Relaxed point defects in Cu2Al2TeS3 (C2)

Each is one defect in a periodic cell, named by the atoms that it adds and removes. Nearby atoms may have rearranged, and its site needn't be the most stable one. Unless it was free, the lattice is the bulk crystal's, which may come from another functional.

One S vacancy (Al12Cu12S17Te6, charge +2), relaxed in r2SCAN+rVV10:
47
Lattice="3.5851 -8.1846 4.9312 3.5851 8.1846 4.9312 -4.8694 0 9.7763" pbc="T T T"
S 1.2 -3.979 3.605
Cu -0.852 -0.478 4.429
Te 3.472 4.04 4.828
Te 3.36 -1.168 4.884
Te 3.652 -6.578 5.084
Cu 1.593 -2.884 5.62
Al 3.879 -4.154 5.938
S -0.052 -1.329 6.297
Cu 1.66 3.064 6.267
Al 4.14 5.578 6.824
Al 4.252 0.24 6.893
S 2.371 6.926 7.328
S 2.366 -3.844 7.549
S 2.369 1.37 7.461
Al 0.566 -5.174 7.854
Al 0.472 0.22 7.898
Al 0.503 5.767 7.93
S -1.232 1.545 8.548
S -1.252 -4 8.583
S 4.815 -1.126 8.616
Cu -2.898 0.102 9.085
Cu 3.089 2.775 9.11
Cu 3.196 -2.599 9.256
Te 1.275 -6.688 9.804
Te 1.123 -1.227 9.949
Te 1.117 4.191 9.861
Cu -0.886 -2.766 10.503
Cu -0.852 2.693 10.511
Cu 5.235 0.09 10.551
S -2.619 -1.28 10.913
S 3.624 1.632 11.061
S 3.468 -3.822 11.182
Al 1.78 -5.202 11.816
Al 1.902 0.426 11.809
Al 1.709 5.654 11.881
Al -0.857 -0.723 12.176
S -0.105 -4.007 12.274
S -0.079 1.408 12.255
S -0.072 6.985 12.309
Al -1.924 -5.321 12.729
Al -1.919 5.752 12.743
S 2.343 -1.081 13.485
Cu 0.572 -2.521 13.947
Cu 0.685 2.656 14.031
Cu 2.85 0.046 15.439
S 1.197 -3.764 15.878
S 1.116 1.484 15.954

One S vacancy (Al12Cu12S17Te6, charge -2), loosely relaxed in r2SCAN+rVV10:
47
Lattice="3.5851 -8.1846 4.9312 3.5851 8.1846 4.9312 -4.8694 0 9.7763" pbc="T T T"
S 1.207 -3.929 3.615
S 1.258 1.473 3.667
Cu -0.496 0.083 4.204
Te 3.55 4.196 4.889
Te 3.445 -1.436 5.06
Te 3.586 -6.464 5.185
Cu 1.577 2.705 5.6
Cu 1.375 -3.053 5.935
S -0.123 -1.146 6.145
Al 4.206 0.219 6.903
Al 4.202 5.676 6.873
Al 4.107 -4.748 7.316
Al 0.63 -4.752 7.421
S 2.366 1.478 7.373
S 2.369 6.931 7.373
Al 0.526 0.217 7.84
Al 0.534 5.677 7.871
S -1.349 -3.927 8.539
S -1.231 1.52 8.517
S 4.853 -1.14 8.599
Cu 3.358 -3.051 8.804
Cu 3.153 2.703 9.147
Cu -2.995 0.131 9.205
Te 1.159 -6.463 9.558
Te 1.29 -1.432 9.689
Te 1.182 4.198 9.856
Cu -0.82 -2.727 10.446
Cu 5.235 0.086 10.543
Cu -0.781 2.68 10.518
S 3.526 -3.924 11.127
S -2.486 -1.22 11.052
S 3.477 1.47 11.078
Al 1.769 -5.236 11.728
Al 1.796 0.133 11.707
Al 1.74 5.754 11.848
S -0.068 -3.985 12.256
S -0.068 1.335 12.26
S -0.068 7.088 12.26
Al -1.879 5.756 12.676
Al -1.901 -5.236 12.792
Al -1.932 0.135 12.815
S 2.351 -1.221 13.468
Cu 0.644 2.676 14.005
Cu 0.678 -2.726 14.067
Cu 2.864 0.132 15.312
S 1.213 -3.92 15.979
S 1.097 1.517 16.005

One S vacancy (Al12Cu12S17Te6, charge +1, atomic moments summing to 0.5 μB), relaxed in r2SCAN+rVV10:
47
Lattice="3.5851 -8.1846 4.9312 3.5851 8.1846 4.9312 -4.8694 0 9.7763" pbc="T T T"
S 1.213 -3.977 3.603
Cu -0.887 -0.488 4.425
Te 3.492 4.058 4.834
Te 3.302 -1.183 5.001
Te 3.674 -6.543 5.094
Cu 1.52 -2.906 5.664
Al 3.873 -4.049 5.847
Cu 1.655 3.099 6.241
S -0.084 -1.32 6.297
Al 4.183 5.6 6.816
Al 4.234 0.238 6.94
S 2.391 6.925 7.318
S 2.387 -3.918 7.533
S 2.377 1.433 7.462
Al 0.552 -5.193 7.834
Al 0.507 0.23 7.884
Al 0.516 5.784 7.928
S -1.215 1.542 8.541
S -1.26 -4.021 8.565
S 4.846 -1.128 8.643
Cu -2.885 0.093 9.107
Cu 3.216 -2.62 9.194
Cu 3.111 2.787 9.159
Te 1.265 -6.683 9.809
Te 1.158 -1.266 9.852
Te 1.118 4.201 9.859
Cu -0.875 -2.753 10.448
Cu -0.855 2.702 10.513
Cu 5.256 0.12 10.559
S -2.593 -1.259 10.944
S 3.58 1.581 11.08
S 3.459 -3.804 11.176
Al 1.782 -5.199 11.822
Al 1.818 0.353 11.788
Al 1.698 5.652 11.891
S -0.108 -4.011 12.244
Al -0.788 -0.794 12.268
S -0.11 1.423 12.254
S -0.069 6.994 12.322
Al -1.909 -5.328 12.721
Al -1.911 5.75 12.734
S 2.366 -1.09 13.497
Cu 0.521 -2.507 13.926
Cu 0.678 2.639 14.02
Cu 2.844 0.051 15.447
S 1.21 -3.762 15.882
S 1.096 1.474 15.96

One S vacancy (Al12Cu12S17Te6, charge -1, atomic moments summing to 0.6 μB), loosely relaxed in r2SCAN+rVV10:
47
Lattice="3.5851 -8.1846 4.9312 3.5851 8.1846 4.9312 -4.8694 0 9.7763" pbc="T T T"
S 1.219 1.54 3.647
S 1.233 -3.92 3.683
Cu -0.454 0.034 4.235
Te 3.472 -1.383 5.032
Te 3.569 -6.527 5.12
Cu 1.578 2.734 5.603
S -0.053 -1.215 6.168
Cu 1.758 -3.098 6.261
Al 4.208 0.233 6.917
Al 4.208 5.676 6.922
Al 4.097 -4.824 7.148
S 2.367 1.496 7.372
S 2.368 6.936 7.373
Al 0.639 -4.827 7.592
Al 0.525 0.235 7.827
Al 0.527 5.679 7.824
S -1.313 -3.913 8.53
Cu 2.977 -3.096 8.486
S -1.235 1.521 8.516
S 4.787 -1.211 8.579
Cu 3.153 2.729 9.144
Cu -2.965 0.101 9.193
Te 1.176 -6.531 9.618
Te 1.253 -1.38 9.708
Te 1.155 4.201 9.827
Cu -0.828 -2.71 10.463
Cu 5.197 0.038 10.512
Cu -0.806 2.695 10.514
S 3.5 -3.914 11.062
S -2.494 -1.211 11.063
S 3.518 1.535 11.097
Al 1.774 -5.221 11.744
Al 1.82 0.188 11.731
Al 1.736 5.753 11.814
S -0.068 -3.978 12.259
S -0.067 1.371 12.26
S -0.067 7.081 12.259
Al -1.871 5.757 12.707
Al -1.907 -5.223 12.775
Al -1.956 0.191 12.787
S 2.358 -1.21 13.457
Cu 0.669 2.692 14.009
Cu 0.684 -2.707 14.055
Te -1.292 4.202 14.693
Cu 2.834 0.105 15.325
S 1.178 -3.908 15.989
S 1.099 1.518 16.004

One Te vacancy (Al12Cu12S18Te5, charge +2), loosely relaxed in r2SCAN+rVV10:
47
Lattice="3.5851 -8.1846 4.9312 3.5851 8.1846 4.9312 -4.8694 0 9.7763" pbc="T T T"
S 1.189 -3.935 3.589
S 1.174 1.424 3.601
Cu -0.48 -0.031 4.274
Te 3.586 -1.245 4.931
Te 3.589 4.215 4.937
Cu 1.57 -2.657 5.497
Cu 1.559 2.746 5.481
S -0.06 -1.202 6.196
Al 4.13 0.275 6.915
Al 4.142 5.762 6.918
S 2.323 -4.008 7.206
S 2.305 1.528 7.34
S 2.35 7.032 7.36
Al 4.374 -4.782 7.597
Al 0.522 -5.234 7.845
Al 0.542 5.722 7.84
Al 0.505 0.243 7.879
S -1.217 -3.925 8.542
S 4.799 -1.191 8.561
S -1.248 1.551 8.593
Cu 3.167 -2.832 9.024
Cu -2.605 -0.188 9.078
Cu 3.108 2.745 9.101
Te 1.153 -6.719 9.82
Te 1.148 -1.339 9.819
Te 1.15 4.213 9.822
Cu -0.806 2.746 10.54
Cu -0.872 -2.83 10.614
Cu 4.905 -0.187 10.559
S 3.546 1.548 11.045
S 3.518 -3.923 11.094
S -2.505 -1.186 11.079
Al 1.778 -5.229 11.794
Al 1.794 0.239 11.763
Al 1.76 5.723 11.799
Al -2.077 -4.778 12.03
S -0.002 1.53 12.302
S -0.05 7.031 12.278
S -0.027 -4.008 12.43
Al -1.827 0.277 12.725
Al -1.841 5.761 12.729
S 2.361 -1.205 13.444
Cu 0.727 -2.662 14.141
Cu 0.745 2.745 14.165
Cu 2.784 -0.031 15.363
S 1.13 1.421 16.041
S 1.116 -3.932 16.05

One Te vacancy (Al12Cu12S18Te5, charge -2), loosely relaxed in r2SCAN+rVV10:
47
Lattice="3.5851 -8.1846 4.9312 3.5851 8.1846 4.9312 -4.8694 0 9.7763" pbc="T T T"
S 1.261 -3.92 3.675
S 1.277 1.512 3.723
Cu -0.406 -0.02 4.199
Cu 1.657 -2.728 5.644
Cu 1.611 2.747 5.645
S -0.031 -1.216 6.192
Al 4.327 -5.507 6.702
Al 4.337 0.31 6.984
Al 4.264 5.712 6.951
S 2.499 -4.095 7.307
S 2.43 6.974 7.316
S 2.378 1.457 7.385
Al 0.607 -5.195 7.832
Al 0.629 5.717 7.832
Al 0.503 0.254 7.871
S -1.162 -3.911 8.534
S -1.263 1.504 8.536
S 4.828 -1.27 8.587
Cu 3.155 -2.8 9.097
Cu 3.264 2.659 9.133
Cu 5.217 0.872 9.475
Te 1.191 -6.713 9.823
Te 1.161 -1.331 9.82
Te 1.226 4.18 9.818
Cu -0.803 2.723 10.447
Cu -0.849 -2.764 10.65
S 3.522 -3.932 11.129
S -2.504 -1.178 11.07
S 3.612 1.482 11.138
Al 1.829 0.192 11.787
Al 1.754 5.738 11.818
Al 1.748 -5.213 11.855
S -0.028 1.434 12.21
S -0.059 6.993 12.336
S -0.183 -4.157 12.387
Al -1.84 5.681 12.73
Al -1.889 0.197 12.76
Al -2.068 -5.618 12.963
S 2.393 -1.262 13.463
Cu 0.744 2.75 13.921
Cu 0.71 -2.81 14.034
Cu -0.901 -6.894 14.664
Te -1.237 4.175 14.73
Te -1.209 -1.253 14.772
Cu 2.787 -0.031 15.43
S 1.137 1.544 15.837
S 1.154 -3.96 16.023

One Te vacancy (Al12Cu12S18Te5, charge +1, atomic moments summing to 0.5 μB), relaxed in r2SCAN+rVV10:
47
Lattice="3.5851 -8.1846 4.9312 3.5851 8.1846 4.9312 -4.8694 0 9.7763" pbc="T T T"
S 1.162 -3.95 3.612
S 1.164 1.411 3.578
Cu -0.49 -0.032 4.267
Te 3.583 4.211 4.932
Cu 1.574 -2.676 5.51
Cu 1.543 2.751 5.452
S -0.061 -1.202 6.189
Al 4.135 0.283 6.9
Al 4.166 5.737 6.934
S 2.348 -4.025 7.212
S 2.297 1.527 7.323
S 2.354 7.008 7.361
Al 0.555 -5.223 7.825
Al 4.459 -4.664 7.775
Al 0.534 5.714 7.845
Al 0.508 0.238 7.873
S -1.195 -3.933 8.514
S 4.807 -1.162 8.551
S -1.248 1.535 8.593
Cu 3.196 -2.817 9.04
Cu -2.611 -0.198 9.071
Cu 3.095 2.72 9.106
Te 1.152 -6.708 9.821
Te 1.149 -1.335 9.819
Te 1.151 4.208 9.819
Cu -0.794 2.724 10.538
Cu -0.9 -2.816 10.596
Cu 4.913 -0.2 10.567
S 3.546 1.53 11.049
S 3.496 -3.932 11.122
S -2.51 -1.158 11.087
Al 1.747 -5.22 11.815
Al 1.79 0.235 11.768
Al 1.769 5.714 11.792
Al -2.159 -4.664 11.863
S 0.004 1.528 12.32
S -0.051 7.01 12.276
S -0.048 -4.022 12.424
Al -1.836 0.284 12.74
Al -1.862 5.741 12.707
S 2.362 -1.205 13.45
Cu 0.726 -2.678 14.128
Cu 0.757 2.754 14.193
Te -1.283 -1.262 14.707
Cu 2.789 -0.031 15.37
S 1.14 -3.946 16.029
S 1.135 1.41 16.065

One Te vacancy (Al12Cu12S18Te5, charge -1, atomic moments summing to 0.6 μB), loosely relaxed in r2SCAN+rVV10:
47
Lattice="3.5851 -8.1846 4.9312 3.5851 8.1846 4.9312 -4.8694 0 9.7763" pbc="T T T"
S 1.277 -4.002 3.678
S 1.244 1.504 3.651
Cu -0.43 -0.019 4.203
Cu 1.594 -2.76 5.632
Cu 1.577 2.725 5.622
S -0.07 -1.219 6.197
Al 4.291 -5.504 6.653
Al 4.194 0.244 6.892
Al 4.263 5.663 6.947
S 2.514 -4.086 7.292
S 2.439 6.958 7.31
S 2.308 1.454 7.404
Al 0.606 -5.185 7.826
Al 0.618 5.713 7.824
Al 0.424 0.24 7.898
S -1.183 -3.928 8.532
S 4.859 -1.116 8.614
S -1.391 1.517 8.57
Cu 3.191 -2.73 9.068
Cu 3.221 2.671 9.158
Cu -3.938 1.139 9.601
Te 1.164 -6.715 9.824
Te 1.147 -1.337 9.823
Cu 5.65 0.831 9.839
Te 1.186 4.185 9.824
Cu -0.838 2.717 10.478
Cu -0.907 -2.728 10.599
S -2.575 -1.122 11.018
S 3.506 -3.924 11.108
S 3.696 1.492 11.092
Al 1.723 -5.183 11.831
Al 1.866 0.21 11.759
Al 1.719 5.728 11.824
S 0.003 1.447 12.234
S -0.091 7.001 12.346
S -0.197 -4.106 12.355
Al -1.885 0.222 12.721
Al -1.894 5.703 12.732
Al -1.921 -5.618 13.035
S 2.399 -1.237 13.451
Cu 0.719 -2.775 14.004
Cu 0.736 2.727 14.012
Te -1.274 -1.292 14.708
Te -1.274 4.163 14.718
Cu 2.744 -0.021 15.434
S 1.11 -3.939 15.993
S 1.076 1.507 15.973

One Te vacancy (Al12Cu12S18Te5, charge -3, atomic moments summing to 0.5 μB), loosely relaxed in r2SCAN+rVV10:
47
Lattice="3.5851 -8.1846 4.9312 3.5851 8.1846 4.9312 -4.8694 0 9.7763" pbc="T T T"
S 1.307 -3.869 3.68
S 1.249 1.518 3.697
Cu -0.42 -0.025 4.217
Te 3.658 -1.156 5.11
Cu 1.666 -2.675 5.647
Cu 1.532 2.807 5.589
S -0.087 -1.217 6.211
Al 4.298 -5.552 6.644
Al 4.265 5.727 6.97
Al 4.344 0.492 7.206
S 2.476 -4.114 7.29
S 2.168 1.47 7.325
S 2.41 6.968 7.334
Al 0.578 -5.208 7.837
Al 0.366 0.271 7.899
Al 0.623 5.693 7.873
S -1.173 -3.903 8.547
S 4.854 -1.333 8.612
S -1.429 1.517 8.582
Cu 3.651 2.334 8.858
Cu 3.133 -2.808 9.073
Cu 5.444 0.795 9.479
Te 1.191 -6.697 9.85
Te 1.154 -1.296 9.826
Te 1.31 4.112 9.792
Cu -0.764 2.738 10.435
Cu -0.869 -2.696 10.648
S 3.458 -3.903 11.147
S -2.532 -1.118 11.085
S 3.61 1.473 11.157
Al 1.841 0.208 11.813
Al 1.721 5.685 11.788
Al 1.679 -5.166 11.878
S -0.038 1.433 12.217
S -0.071 6.949 12.325
S -0.215 -4.071 12.391
Al -1.855 5.637 12.722
Al -1.887 0.197 12.82
Al -2.067 -5.668 12.936
S 2.387 -1.278 13.474
Cu 0.739 2.751 13.929
Cu 0.651 -2.746 14.083
Cu -0.602 -6.892 14.49
Te -1.243 4.17 14.759
Cu 2.806 -0.056 15.414
S 1.173 1.515 15.8
S 1.153 -3.983 16.003

One Al vacancy (Al11Cu12S18Te6, charge -3), loosely relaxed in r2SCAN+rVV10:
47
Lattice="3.5851 -8.1846 4.9312 3.5851 8.1846 4.9312 -4.8694 0 9.7763" pbc="T T T"
S 1.237 -3.907 3.602
S 1.18 1.499 3.651
Cu -0.406 -0.009 4.188
Te 3.53 4.211 4.909
Te 3.649 -6.496 5.148
Cu 1.555 -2.736 5.636
Cu 1.584 2.639 5.567
S -0.092 -1.174 6.188
Al 4.221 0.202 6.899
Al 4.213 5.714 6.866
S 2.331 -3.992 7.329
S 2.361 6.958 7.33
S 2.401 1.481 7.397
Al 0.557 -5.104 7.831
Al 0.528 0.272 7.838
Al 0.543 5.706 7.816
S -1.298 -3.932 8.542
S -1.213 1.554 8.537
S 4.81 -1.215 8.573
Cu 3.108 -2.776 9.059
Cu -3.006 0.133 9.148
Cu 3.2 2.747 9.158
Te 1.144 -6.705 9.795
Te 1.164 -1.251 9.809
Te 1.198 4.215 9.81
Cu 5.295 0.108 10.434
Cu -0.853 -2.699 10.472
Cu -0.828 2.786 10.528
S 3.528 -3.935 11.089
S -2.491 -1.174 11.067
S 3.527 1.544 11.129
Al 1.763 -5.206 11.783
Al 1.764 0.28 11.783
Al 1.75 5.732 11.816
S -0.074 -3.967 12.234
S -0.094 1.464 12.271
S -0.055 6.993 12.305
Al -1.904 5.674 12.61
Al -1.857 -5.301 12.841
Al -1.998 0.271 12.823
S 2.386 -1.177 13.435
Cu 0.785 -2.749 14.032
Cu 0.635 2.722 14.049
Te -1.259 -1.316 14.701
Cu 2.754 0.022 15.435
S 1.148 -3.891 15.948
S 1.079 1.531 16.001

One Al vacancy (Al11Cu12S18Te6, charge -2, atomic moments summing to 0.8 μB), loosely relaxed in r2SCAN+rVV10:
47
Lattice="3.5851 -8.1846 4.9312 3.5851 8.1846 4.9312 -4.8694 0 9.7763" pbc="T T T"
S 1.215 -3.898 3.623
S 1.185 1.512 3.627
Cu -0.392 0.012 4.184
Te 3.547 4.201 4.904
Te 3.623 -6.517 5.193
Cu 1.553 -2.713 5.643
Cu 1.585 2.651 5.553
S -0.098 -1.17 6.178
Al 4.215 0.217 6.907
Al 4.211 5.707 6.863
S 2.352 -4.032 7.266
S 2.365 6.951 7.344
S 2.387 1.487 7.39
Al 0.551 -5.123 7.816
Al 0.529 0.264 7.834
Al 0.537 5.703 7.815
S -1.284 -3.93 8.537
S -1.212 1.554 8.54
S 4.822 -1.207 8.58
Cu 3.123 -2.8 8.999
Cu -2.986 0.135 9.176
Cu 3.175 2.751 9.153
Te 1.147 -6.7 9.787
Te 1.173 -1.285 9.789
Te 1.184 4.223 9.816
Cu -0.856 -2.702 10.472
Cu 5.269 0.09 10.46
Cu -0.823 2.785 10.529
S 3.524 -3.932 11.076
S -2.489 -1.173 11.077
S 3.51 1.535 11.11
Al 1.763 -5.203 11.777
Al 1.761 0.255 11.776
Al 1.745 5.742 11.82
S -0.075 -3.963 12.25
S -0.079 1.464 12.269
S -0.066 7.017 12.325
Al -1.902 5.66 12.615
Al -1.877 -5.253 12.849
Al -1.982 0.279 12.826
S 2.386 -1.177 13.441
Cu 0.782 -2.739 14.038
Cu 0.66 2.707 14.059
Te -1.253 -1.307 14.715
Cu 2.758 0.03 15.432
S 1.143 -3.899 15.938
S 1.092 1.536 16.042

One interstitial S atom (Al12Cu12S19Te6, charge -2), loosely relaxed in r2SCAN+rVV10:
49
Lattice="3.5851 -8.1846 4.9312 3.5851 8.1846 4.9312 -4.8694 0 9.7763" pbc="T T T"
S 1.204 -3.872 3.624
S 0.755 1.492 3.85
Cu -0.736 -0.096 4.395
Te 3.258 -0.873 4.555
Te 3.553 -6.674 4.894
Te 3.615 4.189 5.06
Cu 1.64 -2.612 5.508
Cu 1.615 2.624 5.68
S -0.083 -1.246 6.227
Al 4.405 -0.221 6.798
Al 4.286 5.839 6.916
Al 4.011 -5.319 7.022
S 2.348 -3.839 7.331
S 2.525 1.334 7.361
S 2.372 6.957 7.418
Al 0.616 0.263 7.791
Al 0.554 5.68 7.785
Al 0.541 -5.118 7.901
S -1.176 1.516 8.423
S -1.211 -3.859 8.626
S 4.784 -1.176 8.887
Cu 3.116 2.767 9.032
Cu -2.851 0.108 9.081
Cu 3.134 -2.728 9.186
Te 1.146 -1.229 9.803
Te 1.167 4.25 9.81
Te 0.9 -6.744 9.863
Cu -0.562 2.511 10.334
Cu -0.916 -2.513 10.581
Cu 5.179 0.116 10.679
S 3.53 -3.988 11.093
S -2.523 -0.934 11.078
S 3.613 1.719 11.065
Al 1.721 -5.204 11.742
Al 1.957 0.317 11.681
S -2.259 3.17 11.698
Al 1.756 5.703 11.868
S -0.122 -3.956 12.227
S 0.207 1.509 12.285
S -0.019 6.915 12.41
Al -2.094 0.967 12.563
Al -1.974 -5.209 12.699
Al -1.947 5.665 12.858
S 2.451 -1.156 13.29
Cu 0.412 -2.272 13.586
Cu 0.753 2.755 14.112
Cu 2.486 -0.316 15.532
S 0.738 -2.131 15.843
S 1.046 1.478 16.031

One interstitial S atom (Al12Cu12S19Te6, charge -1, atomic moments summing to 0.8 μB), loosely relaxed in r2SCAN+rVV10:
49
Lattice="3.5851 -8.1846 4.9312 3.5851 8.1846 4.9312 -4.8694 0 9.7763" pbc="T T T"
S 1.214 -3.858 3.626
S 0.767 1.47 3.858
Cu -0.741 -0.111 4.398
Te 3.277 -0.884 4.555
Te 3.553 -6.687 4.889
Te 3.613 4.183 5.058
Cu 1.671 -2.626 5.53
Cu 1.613 2.626 5.676
S -0.056 -1.249 6.218
Al 4.368 -0.173 6.829
Al 4.278 5.841 6.908
Al 3.993 -5.348 7.027
S 2.341 -3.863 7.359
S 2.525 1.349 7.365
S 2.365 6.957 7.415
Al 0.617 0.266 7.795
Al 0.563 5.66 7.773
Al 0.514 -5.133 7.904
S -1.179 1.515 8.431
S -1.215 -3.857 8.638
S 4.794 -1.188 8.875
Cu 3.133 2.781 9.036
Cu -2.85 0.091 9.069
Cu 3.137 -2.716 9.191
Te 1.147 -1.225 9.808
Te 1.167 4.234 9.811
Te 0.898 -6.756 9.876
Cu -0.586 2.526 10.345
Cu -0.917 -2.501 10.592
Cu 5.181 0.107 10.673
S 3.525 -3.997 11.082
S -2.529 -0.924 11.077
S 3.611 1.705 11.064
Al 1.939 0.323 11.67
S -2.286 3.208 11.681
Al 1.723 -5.203 11.753
Al 1.778 5.691 11.86
S -0.124 -3.947 12.225
S 0.19 1.519 12.291
S -0.005 6.918 12.378
Al -2.095 0.978 12.544
Al -1.975 -5.207 12.706
Al -1.919 5.675 12.858
S 2.457 -1.164 13.267
Cu 0.447 -2.312 13.631
Cu 0.748 2.763 14.111
Cu 2.475 -0.303 15.493
S 0.735 -2.075 15.843
S 1.043 1.484 16.022

One interstitial Te atom (Al12Cu12S18Te7, charge -2), loosely relaxed in r2SCAN+rVV10:
49
Lattice="3.5851 -8.1846 4.9312 3.5851 8.1846 4.9312 -4.8694 0 9.7763" pbc="T T T"
S 1.238 -3.925 3.686
S 0.796 1.376 3.864
Cu -0.701 -0.208 4.393
Te 3.304 -0.969 4.615
Te 3.496 -6.867 4.896
Te 3.607 4.136 5.062
Cu 1.69 -2.699 5.557
Cu 1.65 2.536 5.666
S -0.047 -1.342 6.217
S -0.024 4.077 6.153
Al 4.439 -0.183 6.826
Al 4.314 5.726 6.943
Al 3.82 -5.513 7.052
S 2.25 -3.969 7.38
S 2.548 1.284 7.373
S 2.415 6.868 7.41
Al 0.598 5.586 7.733
Al 0.664 0.152 7.765
Al 0.46 -5.247 7.92
S -1.102 1.408 8.413
S -1.23 -3.959 8.659
S 4.708 -1.304 8.866
Cu 3.156 2.705 9.037
Cu 3.097 -2.869 9.205
Cu -2.766 0.08 9.199
Te 1.131 -1.347 9.786
Te 1.246 4.227 9.814
Te 0.941 -6.846 9.878
Cu -0.201 2.266 10.272
Cu -0.879 -2.669 10.642
Cu 5.106 -0.047 10.679
S 3.61 1.626 11.049
S -2.476 -1.08 11.118
Te -2.267 3.31 11.403
Al 1.978 0.194 11.626
Al 1.759 -5.296 11.77
Al 1.794 5.637 11.908
S -0.045 -4.028 12.32
S 0.238 1.368 12.312
Al -2.079 0.801 12.545
S 0.089 6.868 12.546
Al -1.924 -5.23 12.79
Al -1.919 5.678 12.867
S 2.538 -1.24 13.197
Cu 0.502 -2.282 13.609
Cu 0.723 2.686 14.09
S 1.024 -1.822 15.8
Cu 2.619 -0.114 15.789
S 1.046 1.564 16.082

One interstitial Al atom (Al13Cu12S18Te6, charge +3), loosely relaxed in r2SCAN+rVV10:
49
Lattice="3.5851 -8.1846 4.9312 3.5851 8.1846 4.9312 -4.8694 0 9.7763" pbc="T T T"
S 1.16 1.573 3.595
S 1.203 -3.916 3.662
Cu -0.521 -0.021 4.337
Te 3.54 4.186 4.924
Te 3.556 -1.298 4.951
Cu 1.561 2.728 5.606
Cu 1.586 -2.784 5.665
S -0.04 -1.204 6.2
Al 4.442 -5.032 6.847
Al 4.182 0.266 6.877
Al 4.256 5.672 6.877
Al 2.368 -6.835 7.374
S 2.367 -4.129 7.373
S 2.368 1.517 7.375
S 2.37 6.943 7.374
Al 0.296 -5.035 7.904
Al 0.555 0.266 7.874
Al 0.485 5.672 7.874
S 4.775 -1.206 8.549
S -1.209 1.541 8.546
S -1.383 -3.801 8.593
Cu 3.149 -2.79 9.084
Cu -2.795 -0.021 9.12
Cu 3.175 2.726 9.148
Te 1.04 -6.667 9.819
Te 1.186 -1.299 9.799
Te 1.196 4.186 9.826
Cu 5.259 -0.023 10.411
Cu -0.797 2.734 10.495
Cu -0.822 -2.691 10.552
S 3.534 -3.915 11.088
S -2.484 -1.192 11.062
S 3.579 1.572 11.154
Al 1.821 -5.169 11.844
Al 1.748 0.206 11.783
Al 1.713 5.773 11.768
S -0.065 -3.994 12.263
S -0.065 1.484 12.263
S -0.067 7.057 12.263
Al -1.951 -5.168 12.684
Al -1.878 0.207 12.744
Al -1.845 5.774 12.759
S 2.355 -1.194 13.464
Cu 0.689 -2.69 13.974
Cu 0.663 2.733 14.033
Te -1.169 -6.667 14.706
Cu 2.66 -0.018 15.406
S 1.251 -3.798 15.933
S 1.076 1.542 15.982

One interstitial Al atom (Al13Cu12S18Te6, charge +2, atomic moments summing to 0.5 μB), loosely relaxed in r2SCAN+rVV10:
49
Lattice="3.5851 -8.1846 4.9312 3.5851 8.1846 4.9312 -4.8694 0 9.7763" pbc="T T T"
S 1.206 -3.917 3.647
S 1.175 1.55 3.616
Cu -0.5 -0.043 4.417
Te 3.553 4.188 4.919
Cu 1.593 -2.688 5.574
Cu 1.566 2.727 5.606
S -0.041 -1.219 6.257
Al 4.228 -5.064 6.876
Al 4.184 0.273 6.856
Al 4.277 5.672 6.864
Al 2.37 -7.03 7.376
S 2.371 -3.837 7.373
S 2.368 1.512 7.374
S 2.369 6.908 7.375
Al 0.515 -5.065 7.872
Al 0.553 0.274 7.896
Al 0.463 5.672 7.887
S 4.776 -1.219 8.496
S -1.267 -3.888 8.573
S -1.216 1.543 8.554
Cu -2.805 -0.027 9.082
Cu 3.171 2.726 9.143
Cu 3.139 -2.689 9.175
Te 1.157 -1.256 9.847
Te 1.186 4.187 9.831
Te 1.057 -6.688 9.877
Cu 5.238 -0.039 10.333
Cu -0.845 -2.701 10.52
Cu -0.827 2.752 10.488
S -2.484 -1.175 11.049
S 3.532 -3.916 11.103
S 3.561 1.55 11.133
Al 1.749 0.26 11.805
Al 1.744 5.716 11.811
Al 1.802 -5.168 11.853
S -0.065 -3.96 12.262
S -0.065 1.53 12.262
S -0.067 6.981 12.263
Al -1.932 -5.167 12.673
Al -1.878 0.261 12.722
Al -1.877 5.718 12.716
S 2.353 -1.177 13.477
Cu 0.71 -2.7 14.005
Cu 0.695 2.75 14.037
Te -1.188 -6.687 14.649
Te -1.289 -1.257 14.681
Cu 2.671 -0.027 15.445
S 1.137 -3.884 15.952
S 1.083 1.543 15.972

S in place of one Cu atom (Al12Cu11S19Te6, charge +1), loosely relaxed in r2SCAN+rVV10:
48
Lattice="3.5851 -8.1846 4.9312 3.5851 8.1846 4.9312 -4.8694 0 9.7763" pbc="T T T"
S 1.251 1.73 3.488
S 1.178 -3.878 3.593
S 0.242 -0.484 4.999
Cu 1.581 2.779 5.536
Cu 1.519 -2.504 5.572
Al 4.217 -5.099 6.758
S -0.131 -1.388 6.801
Al 4.201 0.255 6.851
Al 4.093 5.775 6.866
S 2.231 6.99 7.184
S 2.34 -3.891 7.278
S 2.364 1.515 7.311
Al 0.631 -5.287 7.823
Al 0.495 5.76 7.78
Al 0.596 0.39 8.133
S 4.713 -1.2 8.508
S -1.181 -4.097 8.627
S -1.263 1.577 8.582
Cu 3.098 -2.743 9.117
Cu -2.911 0.039 9.117
Cu 3.158 2.737 9.083
Te 1.417 -6.893 9.783
Te 1.192 4.24 9.76
Te 1.174 -1.268 9.952
Cu 5.099 0.06 10.384
Cu -0.907 -2.685 10.455
Cu -0.849 2.872 10.469
S -2.544 -1.176 11.037
S 3.505 -3.928 11.078
S 3.496 1.557 11.073
Al 1.798 -5.25 11.749
Al 1.765 0.307 11.856
Al 1.564 5.458 11.945
S -0.073 -4 12.156
S -0.085 1.557 12.208
S -0.091 6.934 12.3
Al -1.961 0.371 12.613
Al -1.943 -5.179 12.675
Al -1.959 5.732 12.736
S 2.332 -1.156 13.508
Cu 0.688 -2.731 13.89
Cu 0.663 2.673 14.056
Te -1.331 -6.683 14.639
Te -1.298 -1.219 14.582
Te -1.28 4.204 14.679
Cu 2.885 0.048 15.414
S 1.085 -3.791 15.898
S 1.136 1.486 15.956
